Relaxed structures: amorphous Si90Ca10 oxynitride with 15% N

A learned potential made each cell by melting and quenching, and DFT then relaxed it at 0 K.

A cell of the glass, with its volume free (Ca4N10O55Si33), relaxed in r2SCAN+rVV10:
102
Lattice="11.0848 0 0 0 11.0848 0 0 0 11.0848" pbc="T T T"
Si 6.67 5.494 0.079
O 6.153 0.438 0.227
O 9.98 5.06 0.246
O 5.776 4.13 0.256
Si 1.897 2.813 0.443
O 3.483 3.024 0.575
Si 0.372 5.605 0.735
N 2.58 9.824 0.66
N 8.931 10.654 0.688
O 1.301 4.288 0.751
Si 1.294 10.957 0.932
Si 7.4 0.302 1.239
O 1.565 1.448 1.289
N 7.332 6.334 1.359
N 4.87 8.488 1.924
Si 3.167 8.747 1.903
O 7.735 1.687 2.028
O 0.326 10.219 2.039
Si 5.986 7.037 2.12
O 2.4 7.338 2.11
Si 9.791 10.324 2.152
O 0.226 6.031 2.304
O 6.904 10.387 2.413
O 5.041 5.765 2.502
O 9.857 3.171 2.562
Ca 8.961 5.161 2.665
O 9.323 8.939 2.827
Si 9.001 1.973 3.064
Si 5.813 9.386 3.056
O 9.635 0.444 3.221
O 2.723 9.649 3.189
Si 1.408 6.733 3.289
O 3.454 1.093 3.424
O 5.047 3.234 3.394
N 6.684 7.927 3.472
Si 5.577 4.783 3.705
Si 8.306 8.194 3.821
O 7.162 4.673 4.009
O 2.221 5.618 4.168
O 0.762 7.787 4.248
Si 3.37 10.722 4.206
Si 4.077 2.31 4.285
O 9.175 6.891 4.305
N 5.044 10.205 4.357
O 8.663 2.197 4.691
Ca 0.626 9.778 4.853
N 4.889 5.467 5.103
O 8 9.148 5.126
N 3.112 3.31 5.275
Si 3.251 5.042 5.288
O 2.464 10.709 5.494
Si 5.603 11.084 5.725
O 7.157 0.432 5.804
N 4.736 1.469 5.777
Si 8.566 1.181 5.919
Si 9.429 6.809 5.944
Ca 5.812 7.506 5.916
O 9.646 10.99 6.061
Ca 6.93 4.49 6.294
O 10.603 5.744 6.307
O 10.011 8.337 6.399
Si 8.928 9.542 6.39
O 7.965 6.493 6.515
Si 3.833 2.62 6.681
O 2.915 5.4 6.885
O 5.544 9.872 6.881
O 8.632 2.053 7.302
O 4.879 3.735 7.359
O 8.062 9.596 7.715
O 2.695 2.213 7.751
Si 0.061 5.575 7.839
O 0.045 1.863 7.963
Si 4.156 5.162 7.958
N 5.108 6.527 7.953
O 0.987 4.288 8.114
Si 6.55 9.884 8.185
O 0.587 7.024 8.335
Si 1.331 2.735 8.436
Si 9.637 1.799 8.589
O 9.799 5.299 8.684
O 6.398 0.276 8.79
O 9.359 0.325 9.193
O 6.212 8.702 9.186
Si 5.181 7.436 9.345
O 1.658 9.135 9.346
O 3.791 4.579 9.475
Si 0.529 7.987 9.646
O 4.959 2.205 9.723
O 9.386 2.934 9.72
O 3.988 10.805 9.707
Si 5.312 0.663 9.94
O 3.845 8.149 9.937
O 10.239 8.887 9.911
O 1.475 2.494 10.008
Si 9.235 4.543 9.974
O 7.705 4.971 10.019
Si 3.046 9.518 10.126
Si 9.947 10.454 10.366
Si 4.517 3.548 10.541
O 5.594 6.552 10.599
O 0.33 11.057 10.71
O 0.731 6.908 10.886

A cell of the glass, with its volume free (Ca3N10O56Si34), relaxed in r2SCAN+rVV10:
103
Lattice="11.6036 0 0 0 11.6036 0 0 0 11.6036" pbc="T T T"
Si 5.099 7.154 0.123
O 8.126 2.33 0.234
Si 7.55 9.424 0.181
Si 11.499 10.974 0.343
O 0.88 3.317 0.36
O 5.967 5.802 0.358
O 0.824 9.643 0.38
O 6.628 10.861 0.397
N 6.035 8.556 0.465
O 3.239 2.051 0.569
Si 7.544 5.429 0.551
O 1.077 7.046 0.77
O 8.272 6.797 1.004
O 3.806 7.075 1.105
O 3.923 10.34 1.222
Si 5.513 9.981 1.321
N 8.592 9.261 1.58
O 10.177 2.816 1.732
Si 8.561 2.939 1.66
O 10.673 11.205 1.684
Si 0.092 3.279 1.794
O 7.882 4.419 1.773
Si 2.355 7.146 1.795
O 5.494 1.391 2.155
Si 8.178 7.717 2.314
O 2.224 8.619 2.447
Si 2.795 10.116 2.407
O 1.703 11.328 2.388
O 0.088 4.715 2.5
Si 9.571 10.374 2.524
O 1.073 2.22 2.635
O 7.943 2.214 2.937
Ca 3.692 2.444 2.882
O 2.302 5.94 2.893
O 5.956 10.068 2.864
O 6.738 7.708 3.149
O 8.646 11.45 3.254
Si 6.516 1.63 3.374
Si 1.087 0.799 3.463
O 9.161 7.322 3.534
Si 0.965 5.4 3.673
O 10.361 9.528 3.691
O 3.513 10.286 3.823
O 11.295 0.483 4.105
Si 6.48 9.061 4.056
O 5.691 2.755 4.337
O 0.271 6.696 4.331
O 2.24 1.019 4.608
Si 9.389 8.563 4.592
N 6.668 0.562 4.731
O 1.215 4.27 4.815
N 7.944 9.508 4.835
Si 8.167 11.315 4.842
O 5.308 9.016 5.182
Si 3.766 9.503 5.204
O 2.881 8.163 5.378
Si 10.763 0.814 5.635
Si 5.883 1.754 5.712
Si 11.26 6.751 5.849
O 4.325 1.386 5.929
O 10.097 7.883 5.881
N 9.192 0.361 5.958
Si 2.957 0.591 6.041
N 11.031 2.425 6.023
Si 0.18 3.872 6.105
O 10.784 5.228 6.174
O 3.261 10.619 6.275
O 0.074 11.221 6.464
O 2.989 5.741 6.604
Si 2.479 7.296 6.668
O 0.857 7.261 6.832
N 6.59 2.275 7.113
O 2.25 1.255 7.343
Ca 9.01 2.333 7.366
O 1.079 4.104 7.467
Si 2.49 4.774 7.83
O 3.204 7.936 7.974
Si 11.324 10.942 7.996
O 3.479 3.528 8.118
O 10.266 9.772 8.445
Si 3.17 1.971 8.502
Si 5.87 2.173 8.597
O 10.985 0.846 8.703
O 1.092 10.84 8.971
N 4.532 1.257 9.053
O 2.495 5.712 9.168
O 9.269 2.897 9.402
Si 3.058 7.227 9.429
Si 0.712 0.694 9.639
O 1.888 1.971 9.706
N 6.516 2.82 9.936
Si 9.936 9.384 10.005
O 4.469 7.203 10.221
O 1.946 8.084 10.209
Si 8.084 3.202 10.374
O 8.346 9.183 10.38
O 10.875 8.141 10.524
O 8.161 4.806 10.826
O 10.35 10.709 10.831
N 0.752 0.7 11.343
Si 0.737 8.188 11.253
Ca 5.463 1.402 11.443
Si 1.807 2.052 11.506

A cell of the glass, with its volume free (Ca4N10O55Si33), relaxed in r2SCAN+rVV10:
102
Lattice="10.9209 0 0 0 10.9209 0 0 0 10.9209" pbc="T T T"
O 9.492 7.351 0.016
O 10.666 2.594 0.15
Si 2.355 5.701 0.097
Si 5.538 8.033 0.05
O 6.975 8.666 0.214
O 1.657 0.76 0.286
O 9.048 4.731 0.364
O 4.93 3.991 0.505
Si 9.218 3.161 0.636
O 4.236 8.876 0.592
O 5.545 6.551 0.699
O 0.89 5.811 0.865
Si 7.678 9.92 0.937
Si 0.75 1.752 1.131
Ca 5.472 1.524 1.278
O 0.225 8.731 1.445
Si 4.833 5.352 1.52
N 3.158 5.54 1.64
Si 9.709 7.907 1.554
O 8.714 9.163 1.943
O 6.722 10.775 1.859
O 1.649 2.795 2.014
O 10.76 0.912 2.185
O 9.08 2.894 2.224
Si 1.626 5.933 2.369
O 9.636 6.858 2.708
O 2.343 9.787 2.715
Si 1.052 8.842 2.835
O 5.639 5.252 2.913
O 3.55 1.103 3.093
O 1.614 7.355 3.117
Si 9.85 1.823 3.239
N 5.832 2.349 3.306
O 0.963 4.928 3.415
Si 1.399 3.371 3.543
Si 4.247 2.344 3.934
Si 3.005 10.705 3.855
Ca 7.818 10.074 4.028
O 8.838 0.968 4.055
O 0.082 2.618 4.124
O 0.14 9.329 4.14
N 2.914 3.388 4.341
Si 5.797 5.848 4.411
O 5.486 7.454 4.373
N 4.268 10.01 4.735
Ca 9.498 6.919 4.841
O 1.853 0.18 4.939
Si 6.406 2.106 4.892
O 7.317 5.553 4.997
Si 4.479 8.374 5.301
O 7.672 2.966 5.435
O 4.751 5.171 5.414
O 6.512 0.504 5.457
O 3.112 7.54 5.533
Si 0.672 10.14 5.508
N 4.835 2.469 5.6
Si 3.849 3.854 5.759
O 8.683 8.924 5.81
O 0.489 6.477 5.978
Si 7.893 4.413 6.081
Si 5.196 10.646 6.095
O 10.631 0.205 6.374
O 9.407 4.897 6.354
Si 1.771 7.404 6.494
O 1.203 8.963 6.501
N 5.365 9.032 6.619
O 3.202 4.176 7.18
O 4.7 0.548 7.401
Si 10.521 5.692 7.352
O 6.336 6.779 7.39
O 9.563 7.177 7.45
Si 8.882 8.649 7.379
O 7.125 4.345 7.508
O 0.724 4.472 7.589
Si 10.39 0.221 7.991
N 2.075 6.728 7.979
Si 6.012 8.275 7.968
Si 2.164 5.047 8.107
O 7.512 8.883 8.254
O 9.981 9.563 8.277
Si 6.614 5.574 8.415
O 9.058 1.073 8.482
O 0.828 0.701 8.746
Si 4.917 1.218 8.833
O 4.895 2.818 9.008
O 10.288 5.69 9.106
O 5.238 5.284 9.154
N 4.997 8.198 9.331
O 6.405 0.807 9.436
O 7.68 6.039 9.525
Ca 0.506 7.986 9.46
N 2.227 9.516 9.496
Si 2.077 0.202 9.739
O 3.636 0.827 9.738
Si 8.022 1.03 9.745
Si 4.398 4.107 9.83
N 2.736 4.592 9.764
Si 3.42 8.552 10.062
Si 9.133 5.914 10.21
O 2.566 7.209 10.498
O 8.056 2.393 10.657
O 8.49 10.739 10.711

A cell of the glass, with its volume free (Ca4N10O57Si34), relaxed in r2SCAN+rVV10:
105
Lattice="11.1544 0 0 0 11.1544 0 0 0 11.1544" pbc="T T T"
O 6.117 6.429 0.159
O 1.303 3.528 0.396
O 8.407 5.173 0.526
Ca 10.527 7.547 1.037
Si 5.8 1.51 1.076
Si 3.01 8.663 1.127
Si 3.027 0.668 1.314
O 2.844 10.244 1.298
N 5.958 3.227 1.407
O 4.501 8.163 1.392
O 11.015 9.648 1.454
Si 5.62 7.004 1.577
O 4.464 0.972 1.957
Si 9.046 4.871 2.006
O 10.573 5.348 2.041
O 6.898 7.771 2.226
O 1.991 7.977 2.208
N 6.971 1.128 2.29
O 1.959 1.419 2.279
O 8.705 3.315 2.419
Ca 1.508 4.378 2.381
O 8.66 10.266 2.549
Si 7.18 2.799 2.642
Si 5.055 4.039 2.622
N 5.021 5.769 2.635
Si 10.28 10.419 2.6
O 10.707 0.821 2.912
O 3.595 3.509 3.033
O 8.112 5.642 3.143
O 9.371 7.816 3.227
Si 7.442 11.017 3.289
Si 7.862 7.211 3.383
Si 0.937 1.332 3.514
Si 1.955 7.772 3.833
N 6.212 3.491 3.907
O 6.287 10.047 3.928
O 2.736 6.375 4.029
O 0.711 2.854 4.149
O 10.743 9.822 4.085
Si 4.37 6.281 4.157
Ca 4.26 1.565 4.31
O 0.478 7.331 4.269
O 4.799 7.836 4.305
Si 10.359 8.302 4.42
O 8.055 0.724 4.522
O 1.898 0.545 4.609
O 2.38 9.084 4.698
O 7.287 7.726 4.793
Si 6 8.754 4.994
Si 5.756 3.834 5.527
N 4.588 5.182 5.451
Si 11.09 2.969 5.623
Si 2.14 10.407 5.604
O 9.996 4.164 5.668
Si 8.744 0.962 5.915
N 10.421 1.456 5.89
O 9.805 8.245 5.889
O 5.014 2.532 6.106
O 3.477 10.831 6.437
N 5.666 9.138 6.533
O 0.827 10.286 6.547
O 6.802 4.506 6.609
O 7.803 2.017 6.677
O 9.167 10.742 6.714
O 1.017 3.339 6.769
O 8.474 6.146 6.819
Si 10.722 0.097 6.923
Si 3.857 5.344 6.986
O 2.51 6.267 6.964
Si 9.563 4.933 7.057
Si 9.491 7.379 7.193
Si 4.648 10.02 7.417
N 10.74 6.183 7.464
O 3.358 3.899 7.668
Si 1.187 6.362 7.969
Si 1.812 3.675 8.125
O 9.082 3.744 8.121
O 5.011 5.721 8.091
Si 7.855 2.609 8.193
Si 6.464 4.992 8.158
O 5.456 0.061 8.295
O 9.059 8.424 8.294
O 10.907 0.579 8.43
O 3.625 9.283 8.522
O 1.328 7.815 8.643
O 6.484 3.399 8.736
Ca 4.434 2.05 8.927
O 1.365 5.021 8.898
O 7.881 1.255 9.078
O 1.846 2.425 9.119
O 7.4 5.772 9.206
Si 2.297 8.91 9.359
Si 6.655 0.197 9.526
O 7.341 9.905 9.714
O 1.411 10.213 9.672
Si 8.691 8.98 9.793
Si 11.153 10.994 9.857
O 9.926 10.011 10.155
N 5.748 0.945 10.693
Si 1.45 2.211 10.731
Si 7.673 6.316 10.747
N 8.638 7.678 10.823
O 2.591 8.2 10.797
O 0.256 1.098 10.855
O 2.87 1.382 11.033

A cell of the glass, with its volume free (Ca4N10O57Si34), relaxed in r2SCAN+rVV10:
105
Lattice="11.1618 0 0 0 11.1618 0 0 0 11.1618" pbc="T T T"
O 1.88 6.417 0.017
O 10.612 7.678 0.017
O 6.437 0.387 0.232
Si 2.738 5.057 0.282
Si 1.051 7.796 0.308
O 10.59 1.257 0.583
Si 8.928 3.666 0.66
O 1.557 11.028 0.709
N 7.892 4.908 0.901
Si 6.686 8.704 0.887
Si 3.023 0.48 1.048
O 7.986 2.297 0.963
N 8.357 9.034 1.042
O 3.333 2.091 1.102
O 1.723 4.113 1.131
O 4.059 5.345 1.13
O 6.463 7.151 1.368
Ca 4.03 7.578 1.391
O 10.129 3.443 1.763
N 1.416 8.215 1.886
Si 10.72 1.972 2.034
Ca 5.53 3.691 2.028
Si 7.561 6.028 2.025
O 5.739 9.529 1.992
Si 2.4 3.046 2.174
O 3.181 0.056 2.638
N 1.162 1.938 2.643
O 8.779 6.915 2.667
Si 8.727 8.529 2.694
O 9.853 1.026 3.059
Si 0.632 8.844 3.21
N 10.1 9.314 3.238
O 6.677 5.371 3.3
N 3.244 3.742 3.394
Si 1.921 0.653 3.486
Ca 1.776 6.058 3.499
O 3.845 7.091 3.471
Si 6.137 9.779 3.583
O 0.815 10.598 3.579
O 7.514 8.932 3.685
Si 10.263 10.888 3.917
O 6.548 0.106 3.967
O 10.919 5.331 4.085
N 5.509 2.493 4.365
O 4.893 9.295 4.49
O 0.974 8.147 4.593
Si 4.206 3.459 4.762
Si 4.483 7.736 4.777
Si 6.287 5.577 4.902
O 2.213 1.045 4.992
Si 6.192 1.209 5.116
O 4.87 4.886 5.24
O 5.945 7.127 5.199
O 0.599 3.246 5.457
Si 0.018 4.783 5.52
N 10.107 11.138 5.557
O 7.504 5.071 5.825
O 7.701 1.438 5.904
Si 1.831 2.334 5.928
O 3.392 7.575 5.977
O 3.236 3.1 6.075
O 1.33 5.705 6.068
O 5.306 0.421 6.295
Si 9.17 1.044 6.349
Ca 10.93 8.937 6.411
O 9.988 4.765 6.657
Si 2.398 6.633 6.823
Si 8.442 4.99 7.144
O 8.881 8.739 7.067
O 1.243 1.638 7.254
O 9.722 1.77 7.681
O 3.299 5.708 7.75
Si 4.938 0.87 7.796
O 1.564 7.68 7.801
O 5.491 2.374 7.867
O 8.351 6.326 8.033
O 1.567 10.158 7.981
N 7.918 3.666 8.149
Si 8.074 7.927 8.151
O 6.409 8.056 8.192
Si 1.813 0.598 8.303
O 3.402 0.812 8.301
O 5.565 4.828 8.646
O 3.862 8.926 8.649
Si 6.326 3.434 8.73
Si 2.236 8.854 8.735
Si 8.984 2.59 8.939
O 5.653 11.108 8.941
Si 4.14 5.41 9.059
Si 5.21 8.171 9.247
O 0.947 0.87 9.63
O 8.199 1.309 9.608
O 8.557 8.408 9.651
O 4.551 6.798 9.834
O 3.209 4.474 9.995
O 6.251 2.845 10.278
O 9.557 3.394 10.254
O 1.739 8.741 10.266
Si 5.41 10.695 10.483
N 5.744 9.026 10.648
O 10.417 10.143 10.586
Si 0.276 0.186 10.93
Si 7.238 1.668 10.865
Si 9.48 8.825 10.891
O 3.943 10.966 11.086

A cell of the glass, with its volume free (Ca3N10O56Si34), relaxed in r2SCAN+rVV10:
103
Lattice="11.1239 0 0 0 11.1239 0 0 0 11.1239" pbc="T T T"
N 8.978 4.724 0.073
Si 10.709 4.97 0.301
N 4.025 5.837 0.53
O 2.216 8.146 0.522
Si 2.224 9.761 0.604
Si 6.264 2.295 0.676
O 0.711 10.338 0.675
N 6.277 4.044 0.833
O 9.209 10.801 1.009
O 7.905 2.278 1.051
Ca 2.787 3.656 1.109
Si 7.942 3.926 1.169
Si 3.456 7.247 1.18
O 4.542 8.525 1.183
O 10.012 8.053 1.303
O 6.882 9.674 1.592
N 5.22 1.583 1.728
O 10.823 5.356 1.895
O 2.797 10.537 1.875
Si 8.207 10.38 2.177
Si 5.503 9.171 2.298
O 8.405 4.438 2.638
O 2.809 6.959 2.653
Si 9.904 8.17 2.908
Si 9.701 5.313 3.045
O 7.589 0.499 3.121
Si 5.706 0.937 3.145
O 2.521 4.308 3.189
O 5.764 7.876 3.226
O 8.942 9.426 3.245
N 4.958 10.48 3.317
Si 3.249 10.625 3.407
O 9.255 6.808 3.473
Si 2.743 5.761 3.75
O 0.157 8.416 3.704
O 2.577 0.963 3.923
O 2.547 9.344 4.124
O 10.363 4.592 4.308
O 0.063 2.152 4.366
O 4.207 5.923 4.509
Si 5.297 7.092 4.534
Si 7.66 1.248 4.671
N 6.039 1.691 4.66
Si 1.058 9.244 4.74
Si 1.198 1.094 4.789
O 8.628 2.584 4.787
O 1.61 6.25 4.879
O 6.691 6.376 4.949
O 0.498 10.766 4.852
Si 10.129 3.189 5.018
O 4.863 8.198 5.65
O 8.313 0.16 5.666
O 3.756 10.811 5.896
Ca 4.147 1.805 6.16
O 8.702 5.669 6.199
O 1.614 1.611 6.297
Si 7.494 6.736 6.273
N 1.118 8.572 6.343
Si 1.307 6.791 6.352
Si 4.578 9.587 6.412
O 10.228 3.632 6.603
O 7.907 8.257 6.597
Ca 7.13 3.614 6.691
O 0.032 6.105 7.094
O 5.965 10.07 7.078
Si 8.746 0.585 7.217
O 10.383 0.642 7.157
Si 9.887 5.125 7.19
O 2.629 6.422 7.263
O 6.46 6.23 7.441
Si 0.698 1.155 7.603
O 8.054 1.936 7.604
O 3.5 8.996 7.623
O 5.316 3.01 7.715
Si 7.258 9.304 7.696
Si 1.757 9.385 7.753
O 8.35 10.393 8.119
N 1.603 10.977 8.316
Si 3.122 7.48 8.362
O 0.68 2.4 8.617
O 9.055 5.081 8.584
O 3.862 1.325 8.856
Si 6.038 6.899 8.88
O 1.755 8.198 8.918
O 6.647 8.397 8.898
O 4.431 7.005 9.082
Si 4.969 2.535 9.205
Si 2.693 0.469 9.586
Si 8.303 5.65 9.97
N 6.566 5.758 9.989
O 4.398 3.806 10.095
O 8.744 7.218 10.12
O 6.067 1.878 10.208
O 10.276 9.26 10.174
Si 0.528 2.242 10.259
O 10.564 0.979 10.366
O 3.091 10.291 10.428
O 1.988 1.518 10.621
O 11.064 6.42 10.662
Si 10.108 7.755 10.827
Si 5.283 4.996 10.973
N 0.532 3.653 11.1
Si 10.437 10.643 11.077
